Relaxed surfaces of As5Ni2Rh2 (P-6m2)

Miller indices refer to the conventional cell with roughly a = 3.7 Å, c = 12.4 Å. A slab's termination, or an adsorbate's site, needn't be the most stable one. Unless it was free, the lattice is the bulk crystal's, which may come from another functional.

A (0001) slab (5 As, 2 Ni and 2 Rh atoms), relaxed in r2SCAN:
9
Lattice="3.664 0 0 -1.832 3.1732 0 0 0 24.4849" pbc="T T F"
As 0 2.115 7.105
Rh 0 0 8.3
As 1.832 1.058 9.865
Ni 0 0 10.991
As 0 2.115 12.242
Ni 0 0 13.494
As 1.832 1.058 14.619
Rh 0 0 16.185
As 0 2.115 17.38

A (10-12) slab (40 As, 16 Ni and 16 Rh atoms), relaxed in r2SCAN with the first 28 atoms held:
72
Lattice="7.3281 0 0 0 14.1308 0 0 0 25.6805" pbc="T T F"
As 1.832 13.908 11.212
As 5.496 13.908 11.212
As 0 2.632 11.464
As 3.664 2.632 11.464
Ni 0 12.404 11.64
Ni 3.664 12.404 11.64
As 0 8.179 11.884
As 3.664 8.179 11.884
As 1.832 10.806 12.021
As 5.496 10.806 12.021
Rh 1.832 6.345 12.146
Rh 5.496 6.345 12.146
As 0 4.848 12.578
As 3.664 4.848 12.578
Rh 0 0.661 12.84
Rh 3.664 0.661 12.84
Ni 1.832 8.733 13.346
Ni 5.496 8.733 13.346
As 0 12.482 14.047
As 3.664 12.482 14.047
As 1.832 1.207 14.299
As 5.496 1.207 14.299
Ni 1.832 10.979 14.475
Ni 5.496 10.979 14.475
As 1.832 6.754 14.719
As 5.496 6.754 14.719
As 0 9.381 14.856
As 3.664 9.381 14.856
As 3.664 0.808 8.154
As 0 1.356 8.204
As 3.664 12.415 8.43
As 2.182 4.026 8.451
As 5.146 4.026 8.451
As 0 12.038 8.527
Ni 1.473 13.844 8.875
Ni 5.855 13.844 8.875
As 1.834 9.362 9.01
As 5.494 9.362 9.01
Rh 0 3.492 9.214
Rh 0 7.735 9.573
Rh 3.664 7.77 9.572
As 1.864 6.084 9.702
As 5.465 6.084 9.702
Rh 2.192 1.98 9.836
Rh 5.136 1.98 9.836
Ni 1.923 11.67 9.81
Ni 5.405 11.67 9.81
Ni 0 10.123 10.573
Ni 3.664 10.101 10.626
Rh 3.664 4.939 14.98
Rh 0 4.908 15.075
As 1.851 3.447 15.361
As 5.477 3.447 15.361
Rh 2.006 13.403 15.838
Rh 5.323 13.403 15.838
Ni 0 7.365 16.119
Ni 3.664 7.329 16.219
As 0 0.02 16.875
As 1.807 11.072 16.971
As 5.521 11.072 16.971
Ni 3.664 9.638 17.096
Ni 0 9.65 17.148
As 3.664 0.375 17.176
As 3.664 5.223 17.515
Rh 1.558 3.72 17.649
Rh 5.77 3.72 17.649
As 1.825 8.123 17.614
As 5.503 8.123 17.614
As 0 5.63 17.721
Rh 3.664 12.235 17.816
As 0 1.959 18.161
As 3.664 2.581 18.41

A (10-13) slab (50 As, 20 Ni and 20 Rh atoms), relaxed in r2SCAN with the first 32 atoms held:
90
Lattice="7.3281 0 0 1.832 15.8122 0 0 0 27.0084" pbc="T T F"
As 3.664 3.484 11.197
As 7.328 3.484 11.197
As 1.832 12.641 11.478
As 5.496 12.641 11.478
Ni 3.664 11.085 11.629
Ni 7.328 11.085 11.629
As 1.832 9.444 11.717
As 5.496 9.444 11.717
As 3.664 15.405 12.237
As 7.328 15.405 12.237
Ni 1.832 7.167 12.65
Ni 5.496 7.167 12.65
Rh 3.664 13.219 13.238
Rh 7.328 13.219 13.238
Rh 3.664 3.123 13.574
Rh 7.328 3.123 13.574
As 1.832 4.974 13.646
As 5.496 4.974 13.646
As 1.832 1.574 13.731
As 5.496 1.574 13.731
As 3.664 10.731 14.012
As 7.328 10.731 14.012
Ni 1.832 9.174 14.163
Ni 5.496 9.174 14.163
As 3.664 7.534 14.251
As 7.328 7.534 14.251
As 1.832 13.495 14.771
As 5.496 13.495 14.771
Ni 3.664 5.257 15.183
Ni 7.328 5.257 15.183
Rh 1.832 11.308 15.772
Rh 5.496 11.308 15.772
As 0.853 2.568 7.38
Rh 5.846 2.353 8.22
As 1.816 7.927 8.207
As 5.451 7.988 8.258
As 1.702 4.834 8.415
Ni 5.48 10.262 8.358
As 5.558 4.676 8.541
Rh 1.884 0.826 8.674
As 3.684 14.232 8.715
Rh 3.629 6.424 8.899
Rh 7.287 6.48 8.94
As 7.336 14.412 8.879
As 7.32 11.284 9.086
As 3.676 11.267 9.166
Ni 1.811 12.791 9.212
Ni 5.539 12.801 9.2
Ni 1.82 9.943 9.319
As 3.917 1.562 9.566
As 7.293 1.472 9.824
Ni 3.977 8.938 9.998
Ni 6.981 8.968 9.985
Rh 5.487 15.104 10.564
Rh 1.822 15.04 10.681
Rh 1.82 5.017 10.804
Rh 5.487 5.069 10.907
As 3.653 6.907 11.187
As 7.332 6.948 11.213
Rh 5.482 1.225 16.149
Rh 1.819 1.279 16.126
As 1.836 15.521 16.234
As 5.465 15.534 16.231
As 3.663 3.122 16.345
As 7.326 3.114 16.328
As 5.505 8.68 16.474
As 1.838 5.549 16.614
As 5.495 5.693 16.717
Ni 3.493 7.284 16.694
Ni 7.512 7.268 16.677
As 1.85 9.102 16.974
As 7.316 11.614 17.298
As 3.688 11.787 17.347
Ni 5.512 3.375 17.811
Ni 1.82 3.329 17.876
Rh 4.048 9.437 18.199
Rh 6.995 9.358 18.221
Rh 5.756 15.226 18.52
Rh 8.861 15.189 18.535
As 1.809 0.928 18.638
As 5.495 1.281 18.825
Ni 1.872 5.695 18.842
As 7.264 13.397 18.924
As 3.665 13.878 18.911
Ni 5.478 5.576 18.99
As 7.302 7.025 19.117
As 3.717 7.106 19.125
As 3.643 4.04 19.289
As 7.365 4.102 19.323
As 5.557 10.443 19.726
